Relaxed surfaces of CoSi (P213)

Miller indices refer to the conventional cell with roughly a = 4.4 Å. A slab's termination, or an adsorbate's site, needn't be the most stable one. Unless it was free, the lattice is the bulk crystal's, which may come from another functional.

A (100) slab with H2O added as an adsorbate (Co16H2OSi16), relaxed in RPBE with the first 16 atoms held:
35
Lattice="4.458 4.458 0 -4.458 4.458 0 0 0 21.6445" pbc="T T F"
Si 1.505 2.838 5.87
Co -3.765 5.079 5.909
Co 0.693 5.079 5.909
Si 1.505 7.296 5.87
Si -1.532 5.135 6.503
Si 2.926 5.135 6.503
Co -0.683 2.867 6.715
Co -0.683 7.325 6.715
Si 0.702 1.524 8.041
Co -2.863 3.792 8.027
Co 1.595 3.792 8.027
Si 0.702 5.982 8.041
Si -0.693 3.766 8.858
Si 3.765 3.766 8.858
Co -1.587 6.037 8.918
Co 2.871 6.037 8.918
Co 0.644 0.648 10.229
Co 0.643 5.116 10.224
Si 1.54 2.927 10.279
Si 1.534 7.38 10.288
Co -0.63 2.903 11.102
Si -1.524 5.171 11.126
Si 2.93 5.171 11.097
Co -0.643 7.337 11.143
Co -2.894 3.815 12.436
Co 1.55 3.834 12.425
Si 0.72 1.558 12.579
Si 0.71 6.018 12.648
Co -1.513 1.608 13.24
Si -0.697 3.833 13.256
Si 3.758 3.878 13.263
Co -1.514 6.094 13.328
H 1.784 2.356 15.499
H -2.629 5.277 15.512
O -2.053 6.062 15.477

A (100) slab with NH3 added as an adsorbate (Co16H3NSi16), relaxed in RPBE with the first 16 atoms held:
36
Lattice="4.458 4.458 0 -4.458 4.458 0 0 0 21.6445" pbc="T T F"
Si 1.505 2.838 5.87
Co -3.765 5.079 5.909
Co 0.693 5.079 5.909
Si 1.505 7.296 5.87
Si -1.532 5.135 6.503
Si 2.926 5.135 6.503
Co -0.683 2.867 6.715
Co -0.683 7.325 6.715
Si 0.702 1.524 8.041
Co -2.863 3.792 8.027
Co 1.595 3.792 8.027
Si 0.702 5.982 8.041
Si -0.693 3.766 8.858
Si 3.765 3.766 8.858
Co -1.587 6.037 8.918
Co 2.871 6.037 8.918
Co 0.64 0.645 10.229
Co 0.642 5.116 10.221
Si 1.54 2.926 10.279
Si 1.532 7.38 10.288
Co -0.627 2.901 11.099
Si -1.525 5.173 11.128
Si 2.931 5.174 11.098
Co -0.645 7.332 11.154
Co -2.888 3.815 12.431
Co 1.549 3.841 12.42
Si 0.725 1.559 12.593
Si 0.71 6.022 12.658
Co -1.514 1.611 13.241
Si -0.696 3.828 13.25
Si 3.759 3.886 13.268
Co -1.51 6.115 13.36
N -1.939 6.054 15.391
H 1.926 2.39 15.641
H -2.457 5.196 15.597
H -1.11 6.076 15.987
